Relaxed point defects in Bi2Mo3O12 (P21/c)

Each is one defect in a periodic cell, named by the atoms that it adds and removes. Nearby atoms may have rearranged, and its site needn't be the most stable one. Unless it was free, the lattice is the bulk crystal's, which may come from another functional.

Pd in place of one Bi atom (Bi15Mo24O96Pd, atomic moments summing to 0.9 μB), loosely relaxed in r2SCAN:
136
Lattice="4.9268 0 -10.8833 7.7082 -11.4661 -0.0292 -7.7082 -11.4661 0.0292" pbc="T T T"
O 2.484 -17.853 -10.681
O 2.568 -6.45 -10.609
Bi 3.829 -15.64 -10.107
O 9.403 -14.861 -10.132
O 1.622 -14.748 -10.123
O 5.596 -12.017 -10.068
O 2.815 -9.124 -10.126
O 10.447 -9.063 -10.148
O 5.419 -20.4 -9.951
Mo 4.202 -10.168 -10.016
O 5.534 -9.056 -10.049
Bi 3.822 -4.289 -9.964
Mo 4.126 -21.549 -9.86
O 2.059 -11.773 -9.859
Mo 7.653 -15.474 -9.818
O -2.342 -11.977 -9.809
O 9.988 -11.762 -9.838
Mo -0.068 -15.434 -9.725
O 5.391 -17.634 -9.55
O 5.88 -14.914 -9.364
O 5.884 -3.515 -9.178
O 5.364 -6.465 -9.148
O 7.85 -13.6 -8.777
O 3.58 -13.822 -8.74
Mo 1.914 -12.961 -8.663
Mo 9.644 -13.008 -8.715
O 7.938 -16.663 -8.613
O 0.355 -16.636 -8.559
O 3.568 -2.471 -8.615
O 0.15 -13.595 -8.55
Bi 1.675 -18.635 -8.323
O 4.22 -10.852 -8.3
Bi 1.708 -7.335 -8.22
O 4.094 -22.046 -8.058
O 3.239 -16.557 -8.094
Bi 5.714 -12.986 -8.122
Mo 5.505 -18.41 -7.959
O 3.131 -5.197 -8.029
Bi -2.057 -13.072 -7.937
O 7.213 -10.92 -7.852
O 3.918 -19.284 -7.732
O -0.733 -10.924 -7.725
O -0.692 -7.929 -7.706
O 7.318 -7.908 -7.738
O 3.772 -8.131 -7.59
Mo 5.506 -7.331 -7.638
O 9.665 -12.256 -7.174
O 2.081 -12.109 -7.134
O 9.373 -9.192 -7.09
O 1.4 -9.215 -7.022
O 5.484 -17.231 -6.736
Mo 7.544 -9.76 -6.64
Pd 3.616 -20.94 -6.462
Mo -0.407 -9.796 -6.488
Mo 3.333 -15.823 -6.394
Bi 3.483 -10 -6.35
O 5.367 -6.149 -6.447
O 1.763 -17.733 -6.316
O 1.943 -14.793 -6.289
O 4.662 -14.71 -6.277
O 5.788 -9.144 -6.331
O 1.687 -6.325 -6.283
Mo 3.143 -4.469 -6.318
O 4.559 -3.485 -6.187
O 1.836 -3.346 -6.22
O -2.108 -9.396 -5.92
O 4.938 -12.09 -5.657
O -2.805 -12.291 -5.586
O 0.144 -10.832 -5.168
O 7.86 -10.759 -5.228
O 3.141 -19.735 -4.863
O 0.385 -19.581 -4.787
Mo 1.79 -18.591 -4.699
O 3.359 -16.669 -4.75
O 6.981 -13.806 -4.651
O 0.225 -8.117 -4.694
O -0.748 -13.915 -4.58
Bi 1.384 -12.981 -4.578
O 2.946 -8.184 -4.638
Mo 1.615 -7.075 -4.573
O 3.112 -5.254 -4.621
Bi 1.437 -1.438 -4.467
O -0.349 -16.921 -4.447
O -0.254 -5.41 -4.44
Mo 5.251 -13.156 -4.294
Mo -2.48 -13.237 -4.177
O 3.487 -13.721 -3.887
O -4.242 -13.781 -3.739
O 2.887 -10.814 -3.707
O -4.843 -10.926 -3.516
Mo -0.483 -15.724 -3.266
O 5.453 -15.074 -3.268
O 1.204 -14.887 -3.331
Mo -0.486 -4.212 -3.251
O -2.262 -15.152 -3.151
O 1.171 -3.342 -3.205
O 1.862 -17.86 -3.014
O -2.121 -12.059 -2.976
O 5.573 -12.048 -3.023
Bi 3.296 -15.728 -2.754
Bi -0.84 -9.968 -2.807
Bi 6.933 -9.996 -2.751
O 1.72 -6.387 -2.848
Bi 3.236 -4.311 -2.666
O 0.733 -12.105 -2.62
O 8.354 -12.107 -2.538
O 4.594 -6.373 -2.449
O 1.344 -20.509 -2.256
O -3.1 -6.342 -2.344
Mo 2.962 -9.968 -2.185
O 4.746 -9.374 -2.198
O 1.302 -9.092 -2.194
Mo -4.767 -9.992 -2.06
O -2.986 -9.382 -2.115
O -0.301 -16.581 -1.722
O -0.425 -5.048 -1.721
O -0.992 -19.461 -1.591
O -0.994 -8.017 -1.602
Mo 4.946 -7.475 -1.185
Mo -2.759 -7.479 -1.106
Bi 1.077 -18.591 -0.99
O 2.729 -11.149 -0.984
O -0.555 -13.888 -0.888
Mo 0.781 -12.767 -0.903
Bi 1.054 -7.249 -0.892
O 2.158 -13.806 -0.775
O -5.103 -11.069 -0.782
O -0.668 -10.909 -0.847
O 7.088 -10.838 -0.769
O 3.218 -8.113 -0.788
O -4.478 -8.08 -0.688
O -0.663 -2.375 -0.712
Mo 0.625 -1.22 -0.735
O -5.698 -13.699 -0.464
O 2.423 -16.467 -0.369
O 2.325 -4.959 -0.276

Ca in place of one Bi atom (Bi15CaMo24O96, charge -1), loosely relaxed in r2SCAN:
136
Lattice="4.9268 0 -10.8833 7.7082 -11.4661 -0.0292 -7.7082 -11.4661 0.0292" pbc="T T T"
O 2.522 -17.88 -10.627
O 2.533 -6.456 -10.637
O 2.795 -9.14 -10.181
O 1.65 -14.825 -10.084
O 9.367 -14.828 -10.107
O -1.964 -11.996 -10.053
O 5.568 -12.024 -10.064
O 10.502 -9.088 -10.104
O 5.508 -9.046 -10.062
Mo 4.2 -21.581 -9.969
O 5.53 -20.452 -10.038
Bi 3.83 -15.722 -10.037
Mo 4.185 -10.168 -10.037
Bi 3.828 -4.225 -9.991
O 2.094 -11.811 -9.887
O 9.743 -11.786 -9.872
Mo -0.053 -15.501 -9.678
Mo 7.649 -15.48 -9.74
O 5.327 -17.721 -9.388
O 5.885 -14.92 -9.312
O 5.895 -3.489 -9.282
O 5.344 -6.419 -9.166
O 3.586 -13.853 -8.72
Mo 1.918 -12.993 -8.683
Mo 9.617 -12.97 -8.672
O 3.588 -2.365 -8.725
O 0.153 -13.613 -8.601
O 7.859 -13.616 -8.617
O 0.319 -16.661 -8.477
O 7.966 -16.639 -8.518
O -3.468 -10.881 -8.308
O 4.195 -10.84 -8.306
Bi 1.728 -18.806 -8.217
Bi 1.668 -7.302 -8.204
O 3.194 -16.585 -8.072
Bi 5.664 -12.977 -8.106
Bi -2.045 -12.918 -8.071
O 3.165 -5.109 -8.042
Mo 5.418 -18.557 -7.825
O 7.094 -10.894 -7.838
O -0.692 -10.936 -7.664
O 7.237 -7.857 -7.69
O 3.933 -19.555 -7.641
O 3.756 -8.109 -7.646
O -0.674 -7.944 -7.633
Mo 5.453 -7.264 -7.638
O 2.057 -12.141 -7.158
O 9.76 -12.128 -7.149
O 1.459 -9.162 -7.014
O 9.196 -9.231 -7.025
O 5.285 -17.402 -6.575
Mo 7.446 -9.742 -6.619
O 5.24 -6.071 -6.452
Mo 3.239 -15.9 -6.351
Bi 3.523 -9.968 -6.351
Mo -0.308 -9.795 -6.43
O 1.854 -17.794 -6.29
O 1.882 -14.823 -6.305
O 5.69 -9.072 -6.29
O 1.775 -6.291 -6.277
Mo 3.191 -4.424 -6.321
O 1.865 -3.306 -6.285
Ca 3.594 -21.523 -6.185
O 4.584 -14.811 -6.207
O 4.573 -3.392 -6.173
O -2.893 -12.172 -5.669
O 4.859 -12.142 -5.683
O -1.876 -9.361 -5.734
O 7.718 -10.771 -5.201
O 0.331 -10.825 -5.124
O 0.356 -19.528 -4.701
O -0.8 -13.838 -4.669
O 6.923 -13.842 -4.699
O 0.366 -8.086 -4.651
Mo 1.765 -18.525 -4.569
O 3.178 -16.649 -4.631
Bi 1.366 -12.969 -4.594
O 3.073 -8.129 -4.611
O 3.115 -5.164 -4.601
Bi 1.357 -1.459 -4.572
O 3.068 -19.653 -4.542
Mo 1.737 -7.028 -4.549
O -0.418 -16.858 -4.424
O -0.309 -5.416 -4.442
Mo -2.515 -13.182 -4.277
Mo 5.202 -13.183 -4.302
O -4.281 -13.707 -3.801
O 3.449 -13.718 -3.842
O -4.839 -10.783 -3.834
O 2.919 -10.797 -3.69
O 1.128 -14.844 -3.275
Mo -0.525 -4.219 -3.257
O 1.129 -3.329 -3.271
Mo -0.543 -15.691 -3.21
O 5.417 -15.076 -3.241
O -2.299 -15.043 -3.147
O -2.142 -12.016 -3.077
O 5.569 -12.05 -3.067
O 1.759 -17.784 -2.868
Bi 6.94 -9.977 -2.792
Bi -0.755 -9.928 -2.845
O 1.768 -6.343 -2.828
Bi 3.218 -15.696 -2.67
O 0.738 -12.102 -2.626
O 8.406 -12.053 -2.631
Bi 3.204 -4.191 -2.635
O -3.093 -6.286 -2.364
O 4.594 -6.315 -2.378
Mo -4.706 -9.938 -2.291
O -2.943 -9.32 -2.301
O 1.328 -20.556 -2.218
Mo 2.987 -9.96 -2.167
O 4.757 -9.348 -2.187
O 1.336 -9.069 -2.181
O -0.407 -16.563 -1.692
O -0.407 -5.048 -1.724
O -0.98 -19.45 -1.584
O -0.973 -7.985 -1.632
Mo -2.737 -7.458 -1.163
Mo 4.963 -7.455 -1.155
O -4.851 -11.139 -1.108
O 2.744 -11.148 -0.974
Bi 1.091 -18.678 -0.903
O -0.577 -13.883 -0.893
Mo 0.754 -12.77 -0.905
O -0.659 -10.9 -0.875
Bi 1.098 -7.216 -0.87
Mo 0.776 -1.301 -0.882
O -5.56 -13.824 -0.787
O 7.022 -10.902 -0.818
O -4.451 -8.127 -0.811
O -0.57 -2.391 -0.788
O 2.131 -13.813 -0.747
O 3.237 -8.105 -0.75
O 2.404 -16.498 -0.265
O 2.386 -5.049 -0.235

Ca in place of one Bi atom (Bi15CaMo24O96, charge +1), loosely relaxed in r2SCAN:
136
Lattice="4.9268 0 -10.8833 7.7082 -11.4661 -0.0292 -7.7082 -11.4661 0.0292" pbc="T T T"
O 2.525 -17.871 -10.635
O 2.534 -6.471 -10.527
O 9.386 -14.783 -10.157
O 2.824 -9.114 -10.188
O 5.537 -9.029 -10.17
O 5.525 -20.459 -10.097
O 1.712 -14.822 -10.134
O -1.879 -11.988 -10.12
Mo 4.206 -10.156 -10.058
O 10.488 -9.075 -10.123
Bi 3.862 -4.143 -10.114
Mo 4.18 -21.572 -10.014
Bi 3.867 -15.728 -10.02
O 5.577 -12.015 -10.044
O 2.206 -11.79 -9.913
O 9.806 -11.812 -9.869
Mo -0.009 -15.476 -9.774
Mo 7.691 -15.45 -9.754
O 5.93 -3.468 -9.379
O 5.449 -17.803 -9.256
O 5.942 -14.912 -9.291
O 5.338 -6.422 -9.242
O 3.632 -13.873 -8.724
O 0.192 -13.605 -8.697
Mo 1.975 -12.993 -8.735
O 3.599 -2.433 -8.658
O 0.322 -16.644 -8.568
O 7.912 -13.579 -8.573
Mo 9.66 -12.962 -8.642
O 8.069 -16.587 -8.51
O -3.434 -10.88 -8.36
O 4.251 -10.755 -8.302
Bi 1.68 -18.729 -8.229
Bi 1.874 -7.01 -8.227
O 3.207 -16.616 -8.059
Bi 5.691 -12.969 -8.097
Bi -1.958 -12.901 -8.132
O 3.195 -5.141 -7.941
O 7.037 -10.853 -7.825
Mo 5.285 -18.575 -7.677
O -0.586 -10.982 -7.704
O 7.198 -7.823 -7.712
Mo 5.483 -7.137 -7.655
O 3.788 -19.55 -7.591
O 3.762 -7.961 -7.54
O 2.098 -12.173 -7.206
O -1.078 -8.243 -7.187
O 9.83 -12.082 -7.128
O 1.421 -9.202 -7.093
O 9.122 -9.202 -7.056
Mo 7.418 -9.717 -6.602
O 5.434 -5.821 -6.585
Mo -0.129 -9.87 -6.481
O 5.142 -17.404 -6.437
Mo 3.438 -4.161 -6.362
O 1.789 -17.768 -6.274
Mo 3.244 -15.908 -6.326
O 1.874 -14.846 -6.29
Bi 3.632 -9.946 -6.332
O 1.987 -3.224 -6.311
Ca 3.387 -21.585 -6.24
O 4.566 -14.79 -6.175
O 5.673 -8.997 -6.236
O 4.755 -2.959 -6.185
O 1.462 -6.353 -6.118
O 4.821 -12.098 -5.672
O -2.486 -11.791 -5.654
O -2.132 -10.38 -5.445
O 0.445 -10.892 -5.169
O 7.702 -10.786 -5.214
O 6.879 -13.861 -4.751
O 3.41 -5.021 -4.822
O 0.337 -19.536 -4.705
O 0.025 -8.336 -4.7
O 2.835 -8.237 -4.684
O 3.052 -19.664 -4.594
Mo 1.749 -18.533 -4.566
O 3.171 -16.656 -4.61
O -0.759 -13.865 -4.577
Bi 1.414 -13.019 -4.558
Mo 1.424 -7.233 -4.574
Bi 1.254 -1.472 -4.61
O -0.489 -16.857 -4.339
Mo 5.18 -13.174 -4.312
O -0.551 -5.555 -4.331
Mo -2.477 -13.227 -4.242
O -4.24 -13.665 -3.917
O -4.871 -10.791 -3.864
O 3.458 -13.736 -3.814
O 2.935 -10.83 -3.688
O 1.115 -3.415 -3.409
O 5.433 -15.054 -3.161
O 1.147 -14.886 -3.233
Mo -0.568 -4.27 -3.229
Mo -0.549 -15.677 -3.139
O -2.31 -14.954 -3.081
O 5.579 -12.054 -3.082
O -2.19 -12.027 -3.077
O 1.695 -6.305 -3.007
O 1.757 -17.807 -2.856
Bi -0.803 -9.94 -2.855
Bi 6.911 -9.953 -2.797
O 8.377 -12.096 -2.657
Bi 3.146 -4.272 -2.713
Bi 3.208 -15.745 -2.635
O 0.748 -12.134 -2.617
O 4.561 -6.287 -2.394
Mo -4.723 -9.962 -2.323
O -2.968 -9.315 -2.296
O 1.346 -8.987 -2.297
O -3.092 -6.293 -2.252
O 1.334 -20.558 -2.213
Mo 2.97 -9.936 -2.199
O 4.739 -9.321 -2.224
O -0.994 -19.44 -1.588
O -0.437 -16.556 -1.628
O -0.991 -8 -1.607
O -0.375 -5.016 -1.648
O -4.873 -11.183 -1.159
Mo 4.949 -7.432 -1.166
Mo -2.747 -7.492 -1.077
O 2.683 -11.075 -0.97
Bi 1.089 -18.715 -0.859
O -5.547 -13.865 -0.881
O -0.542 -13.901 -0.861
Mo 0.774 -12.768 -0.887
O -0.661 -10.926 -0.871
Bi 1.085 -7.238 -0.872
Mo 0.808 -1.312 -0.912
O 7.006 -10.915 -0.846
O 3.233 -8.085 -0.757
O 2.16 -13.796 -0.706
O -4.448 -8.141 -0.737
O -0.567 -2.392 -0.743
O 2.456 -5.02 -0.349
O 2.423 -16.498 -0.244

Ca in place of one Bi atom (Bi15CaMo24O96, charge +3), loosely relaxed in r2SCAN:
136
Lattice="4.9268 0 -10.8833 7.7082 -11.4661 -0.0292 -7.7082 -11.4661 0.0292" pbc="T T T"
O 2.468 -17.796 -10.807
O 2.547 -6.421 -10.606
O 10.47 -8.986 -10.544
O 9.359 -14.885 -10.257
Bi 3.817 -15.578 -10.135
O 1.631 -14.793 -10.129
Mo 11.477 -10.311 -10.141
Bi 3.785 -4.37 -10.075
O 5.768 -11.996 -10.028
O 2.886 -9.106 -10.006
O 5.611 -8.974 -9.983
O -2.45 -12.083 -9.876
Mo 4.299 -10.106 -9.939
Mo 7.68 -15.529 -9.817
Mo -0.08 -15.416 -9.801
O 10.137 -11.654 -9.776
O 1.961 -11.799 -9.725
O 5.168 -18.378 -9.356
O 5.333 -6.301 -9.384
O 5.945 -14.949 -9.339
O 5.871 -3.462 -9.291
O 4.983 -21.045 -9.075
O 3.599 -13.807 -8.747
O 8.031 -16.726 -8.639
O 0.22 -16.605 -8.55
O 7.995 -13.617 -8.612
Mo 9.703 -12.999 -8.603
O 3.502 -2.503 -8.63
Bi 1.669 -18.346 -8.464
O 0.184 -13.662 -8.465
Mo 1.926 -12.966 -8.522
O 4.294 -10.885 -8.263
O 3.146 -16.638 -8.217
Bi 1.675 -7.303 -8.222
Bi 5.683 -13.011 -8.055
Bi -1.946 -13.125 -7.992
O 9.103 -9.273 -7.963
O 3.187 -5.186 -8.047
O 2.743 -21.084 -7.839
Mo 5.381 -19.203 -7.839
O -0.517 -11.06 -7.779
O -0.488 -8.026 -7.781
Mo 5.457 -7.094 -7.812
O 7.052 -11.046 -7.567
O 7.064 -8.002 -7.563
O 3.988 -8.118 -7.523
O 3.404 -19.785 -7.399
O 9.912 -12.175 -7.13
O 2.152 -12.067 -7.016
O 1.534 -9.256 -6.986
O 4.98 -17.995 -6.714
Mo -0.256 -9.865 -6.578
O 5.376 -5.906 -6.61
Mo 7.448 -9.734 -6.532
O 1.813 -17.7 -6.364
Mo 3.255 -15.956 -6.428
O 4.731 -15.072 -6.4
O 2.041 -14.73 -6.434
Mo 3.264 -4.387 -6.368
Bi 3.52 -10.081 -6.253
O -2.003 -9.306 -6.31
O 1.672 -6.321 -6.281
O 1.903 -3.309 -6.282
O 4.628 -3.311 -6.269
O 4.872 -12.288 -5.709
O -2.887 -12.11 -5.573
Ca -4.163 -10.093 -5.58
O 5.978 -9.585 -5.556
O 8.658 -10.399 -5.434
O 0.085 -10.834 -5.145
O 0.363 -19.425 -4.768
O 3.159 -16.594 -4.672
O -0.769 -13.806 -4.674
O 0.251 -8.141 -4.7
O 3.245 -5.186 -4.718
O 3.048 -19.545 -4.572
Mo 1.76 -18.407 -4.625
O 6.957 -13.843 -4.61
O 2.986 -8.206 -4.637
Mo 1.638 -7.109 -4.618
O -0.294 -16.819 -4.486
Bi 1.406 -12.89 -4.517
O -0.455 -5.407 -4.397
Bi 1.424 -1.556 -4.45
Mo -2.468 -13.169 -4.223
Mo 5.251 -13.164 -4.223
O 2.871 -10.813 -3.86
O -4.242 -13.745 -3.787
O 3.483 -13.7 -3.823
O -4.689 -10.806 -3.428
Mo -0.49 -15.661 -3.269
O 1.155 -14.775 -3.262
O 1.176 -3.408 -3.265
O -2.252 -15.056 -3.194
Mo -0.529 -4.226 -3.194
O 5.437 -15.025 -3.148
O 5.613 -11.927 -3.095
O -2.1 -12.065 -2.97
Bi 6.996 -9.791 -2.996
O 1.782 -17.696 -2.896
O 1.724 -6.319 -2.944
Bi 3.235 -15.657 -2.673
Bi -0.755 -9.975 -2.73
Bi 3.273 -4.295 -2.727
O 0.756 -12.023 -2.559
O 4.636 -6.275 -2.596
O 4.809 -9.274 -2.452
O 0.768 -0.639 -2.527
O -3.083 -6.318 -2.36
Mo 3.037 -9.905 -2.342
O 1.374 -20.451 -2.224
O 1.339 -9.099 -2.231
O -2.923 -9.365 -1.979
Mo -4.743 -9.908 -1.926
O -0.953 -19.363 -1.805
O -0.374 -16.52 -1.729
O -0.397 -5.087 -1.659
O -0.959 -7.976 -1.586
Mo 4.979 -7.399 -1.349
O 2.974 -11.071 -1.122
Mo -2.733 -7.45 -1.133
Bi 1.078 -18.515 -1.019
O 3.281 -8.077 -0.997
Bi 1.086 -7.195 -0.966
O 7.194 -10.657 -0.905
O -0.557 -2.399 -0.881
O -0.556 -13.827 -0.793
O 2.176 -13.796 -0.779
Mo 0.807 -12.739 -0.843
O -0.618 -10.88 -0.751
Mo 0.733 -1.251 -0.783
O -5.136 -11.028 -0.702
O -4.483 -8.053 -0.714
O -5.591 -13.732 -0.504
O 2.331 -16.524 -0.337
O 2.365 -4.98 -0.322

Ca in place of one Bi atom (Bi15CaMo24O96, charge +2, atomic moments summing to 0.9 μB), loosely relaxed in r2SCAN:
136
Lattice="4.9268 0 -10.8833 7.7082 -11.4661 -0.0292 -7.7082 -11.4661 0.0292" pbc="T T T"
O 2.521 -17.87 -10.638
O 2.552 -6.464 -10.529
O 2.831 -9.109 -10.163
O 5.538 -9.026 -10.151
O 5.524 -20.45 -10.081
O 1.696 -14.804 -10.112
O 9.386 -14.778 -10.141
O -1.893 -11.98 -10.105
O 10.482 -9.067 -10.132
Bi 3.863 -4.132 -10.111
Mo 4.175 -21.561 -10.013
Bi 3.868 -15.719 -10.009
O 5.568 -12.022 -10.046
Mo 4.208 -10.154 -10.036
O 2.201 -11.774 -9.885
O 9.777 -11.805 -9.872
Mo -0.017 -15.45 -9.76
Mo 7.689 -15.454 -9.75
O 5.92 -3.43 -9.356
O 5.934 -14.92 -9.292
O 5.334 -6.355 -9.283
O 5.436 -17.801 -9.248
O 3.626 -13.864 -8.723
O 0.179 -13.585 -8.674
Mo 1.972 -12.98 -8.713
Mo 9.646 -12.961 -8.651
O 3.605 -2.404 -8.655
O 0.303 -16.62 -8.555
O 7.9 -13.594 -8.576
O 8.074 -16.598 -8.512
O -3.464 -10.87 -8.36
O 4.258 -10.752 -8.288
Bi 1.913 -6.98 -8.271
Bi 1.669 -18.696 -8.237
O 3.191 -16.607 -8.057
Bi 5.692 -12.977 -8.091
Bi -1.969 -12.889 -8.142
O 3.21 -5.124 -7.941
O 7.006 -10.846 -7.821
O 7.169 -7.815 -7.761
Mo 5.286 -18.587 -7.677
O -0.582 -10.951 -7.724
Mo 5.49 -7.082 -7.697
O 3.784 -19.542 -7.594
O 3.806 -7.937 -7.551
O 2.099 -12.167 -7.181
O 1.506 -9.251 -7.172
O -1.061 -8.264 -7.172
O 9.788 -12.086 -7.129
O 9.088 -9.167 -7.094
Mo 7.404 -9.716 -6.599
O 5.457 -5.778 -6.605
O 5.151 -17.408 -6.45
Mo -0.045 -9.825 -6.542
Ca 3.257 -21.591 -6.277
O 1.776 -17.76 -6.268
Mo 3.247 -15.898 -6.322
O 1.88 -14.833 -6.273
Bi 3.685 -9.941 -6.302
Mo 3.447 -4.168 -6.341
O 1.993 -3.244 -6.294
O 4.572 -14.782 -6.187
O 5.704 -8.988 -6.174
O 1.483 -6.349 -6.132
O 4.759 -2.947 -6.142
O 4.825 -12.076 -5.674
O -2.605 -11.784 -5.702
O -2.239 -10.475 -5.584
O 0.388 -10.854 -5.176
O 7.751 -10.795 -5.231
O 6.87 -13.853 -4.772
O 3.418 -5.039 -4.811
O 0.345 -19.547 -4.692
O 0.083 -8.322 -4.731
O 2.864 -8.2 -4.678
O 3.057 -19.672 -4.617
Mo 1.755 -18.541 -4.569
O 3.195 -16.657 -4.617
O -0.749 -13.921 -4.603
Bi 1.42 -12.999 -4.568
Mo 1.454 -7.2 -4.581
Bi 1.24 -1.486 -4.608
O -0.468 -16.881 -4.326
Mo 5.181 -13.165 -4.319
O -0.562 -5.573 -4.32
Mo -2.476 -13.393 -4.154
O -4.261 -13.711 -3.898
O -4.864 -10.809 -3.876
O 3.456 -13.734 -3.833
O 2.917 -10.832 -3.711
O 1.08 -3.436 -3.379
O 5.431 -15.044 -3.152
O 1.167 -14.892 -3.236
Mo -0.589 -4.297 -3.204
Mo -0.499 -15.7 -3.131
O -2.184 -12.068 -3.133
O 5.578 -12.053 -3.084
O -2.292 -14.967 -3.007
O 1.712 -6.275 -2.981
O 1.78 -17.814 -2.858
Bi -0.76 -9.946 -2.814
Bi 6.923 -9.945 -2.802
O 8.376 -12.098 -2.658
Bi 3.061 -4.346 -2.662
Bi 3.227 -15.752 -2.636
O 0.739 -12.127 -2.616
O 4.569 -6.287 -2.391
Mo -4.715 -9.982 -2.335
O -2.974 -9.316 -2.301
O 1.336 -9.002 -2.29
O -3.086 -6.305 -2.258
O 1.354 -20.561 -2.212
Mo 2.977 -9.941 -2.217
O 4.742 -9.323 -2.25
O -0.988 -19.447 -1.588
O -0.389 -16.571 -1.62
O -0.984 -8.02 -1.593
O -0.403 -5.049 -1.627
O -4.861 -11.198 -1.164
Mo 4.952 -7.438 -1.165
Mo -2.749 -7.497 -1.075
O 2.707 -11.079 -0.988
Bi 1.097 -18.722 -0.861
O -5.559 -13.857 -0.869
O -0.542 -13.913 -0.871
Mo 0.771 -12.775 -0.885
O -0.663 -10.923 -0.863
Mo 0.799 -1.304 -0.912
O 7.017 -10.908 -0.845
O 3.236 -8.088 -0.771
Bi 1.074 -7.252 -0.844
O -0.572 -2.389 -0.75
O 2.161 -13.795 -0.713
O -4.432 -8.131 -0.702
O 2.434 -5 -0.338
O 2.434 -16.496 -0.245

N in place of one O atom (Bi16Mo24NO95, charge +1), loosely relaxed in r2SCAN:
136
Lattice="4.9268 0 -10.8833 7.7082 -11.4661 -0.0292 -7.7082 -11.4661 0.0292" pbc="T T T"
O 2.519 -17.894 -10.623
O 2.56 -6.452 -10.609
O 10.436 -9.117 -10.195
O 9.414 -14.858 -10.143
O 5.626 -12.028 -10.053
O 2.808 -9.139 -10.129
O 5.52 -9.036 -10.056
O 5.429 -20.549 -10.037
Bi 3.859 -15.718 -9.963
O -2.313 -11.984 -10.015
Mo 4.2 -10.165 -9.999
Bi 3.844 -4.346 -9.964
Mo 4.089 -21.635 -9.948
O 1.693 -14.798 -9.941
O 9.96 -11.799 -9.94
Mo 7.676 -15.495 -9.751
O 2.11 -11.815 -9.831
Mo -0.033 -15.452 -9.571
O 5.91 -14.97 -9.269
O 5.324 -17.869 -9.159
O 5.297 -6.376 -9.197
O 5.898 -3.44 -9.248
O 7.878 -13.594 -8.757
Mo 9.654 -13.009 -8.768
O 3.633 -13.84 -8.675
O 3.587 -2.435 -8.691
O 0.141 -13.579 -8.58
Mo 1.949 -12.995 -8.63
O 0.261 -16.735 -8.471
O 8.036 -16.643 -8.534
O 4.232 -10.869 -8.287
O 4.141 -22.243 -8.229
Bi 1.698 -18.716 -8.217
Bi 1.684 -7.286 -8.236
Bi 5.708 -12.983 -8.096
O 3.172 -16.599 -8.009
Bi -2.077 -12.966 -8.036
O 3.147 -5.145 -8.043
O 7.08 -10.901 -7.904
O -0.689 -10.887 -7.807
O -0.497 -7.876 -7.664
O 7.201 -7.886 -7.735
Mo 5.442 -7.256 -7.68
O 3.783 -19.558 -7.57
Mo 5.457 -18.697 -7.622
O 3.79 -8.139 -7.635
O 9.716 -12.207 -7.224
O 2.067 -12.133 -7.107
O 9.189 -9.207 -7.052
O 1.472 -9.241 -7.042
Mo 7.418 -9.768 -6.668
Mo -0.294 -9.757 -6.578
O 5.26 -6.08 -6.474
O 5.3 -17.502 -6.432
O 1.723 -17.759 -6.251
Mo 3.198 -15.887 -6.301
O 1.867 -14.772 -6.289
Bi 3.553 -10.005 -6.321
O 1.783 -6.313 -6.279
Mo 3.212 -4.448 -6.323
Bi 3.556 -21.368 -6.232
O 4.581 -14.856 -6.163
O -2 -9.07 -6.161
O 5.715 -9.111 -6.239
O 4.589 -3.406 -6.238
O 1.866 -3.346 -6.219
O -2.82 -12.176 -5.673
O 4.853 -12.17 -5.71
O 7.764 -10.801 -5.281
O 0.053 -10.801 -5.201
O -0.764 -13.864 -4.651
O 6.944 -13.852 -4.717
O 0.322 -8.103 -4.697
O 0.321 -19.585 -4.591
O 3.041 -19.583 -4.631
O 3.115 -16.643 -4.595
O 3.035 -8.178 -4.619
Mo 1.705 -7.066 -4.573
O 3.197 -5.22 -4.631
Bi 1.354 -1.543 -4.643
Mo 1.686 -18.497 -4.539
Bi 1.381 -12.952 -4.548
O -0.262 -16.908 -4.412
O -0.267 -5.385 -4.431
Mo -2.484 -13.201 -4.272
Mo 5.21 -13.2 -4.32
O -4.244 -13.741 -3.849
O 3.457 -13.735 -3.836
O 2.863 -10.811 -3.751
O -4.803 -10.763 -3.727
Mo -0.495 -15.704 -3.232
O -2.273 -15.098 -3.214
O 5.449 -15.079 -3.215
O 1.158 -14.818 -3.241
Mo -0.49 -4.22 -3.219
O 1.163 -3.302 -3.216
O 5.56 -12.046 -3.114
O -2.139 -12.057 -3.045
Bi 6.971 -9.822 -2.945
O 1.773 -6.357 -2.856
O 1.775 -17.848 -2.81
O 8.268 -11.941 -2.754
Bi -0.776 -9.977 -2.777
Bi 3.282 -4.267 -2.693
Bi 3.245 -15.687 -2.635
O 0.713 -12.09 -2.584
O 4.608 -6.291 -2.38
O 4.757 -9.31 -2.295
O -3.13 -6.363 -2.317
Mo 3.006 -9.952 -2.23
O 1.325 -9.086 -2.174
O 1.319 -20.632 -2.094
Mo -4.701 -10.057 -2.14
O -2.927 -9.396 -2.133
O -0.394 -16.533 -1.703
O -0.394 -5.097 -1.712
O -0.971 -19.433 -1.607
O -0.966 -8.004 -1.591
Mo 4.963 -7.453 -1.164
N -4.861 -11.465 -1.072
Mo -2.749 -7.506 -1.104
O 2.85 -11.133 -1.028
O -0.396 -2.472 -0.963
Mo 0.464 -1 -0.979
Bi 1.114 -18.733 -0.857
Mo 0.749 -12.795 -0.872
O -5.302 -12.714 -0.924
O 6.967 -10.894 -0.933
Bi 1.069 -7.254 -0.911
O -0.585 -13.902 -0.81
O -0.678 -10.928 -0.818
O 3.252 -8.108 -0.794
O 2.134 -13.831 -0.743
O -4.451 -8.169 -0.677
O 2.393 -16.521 -0.258
O 2.396 -4.741 -0.261
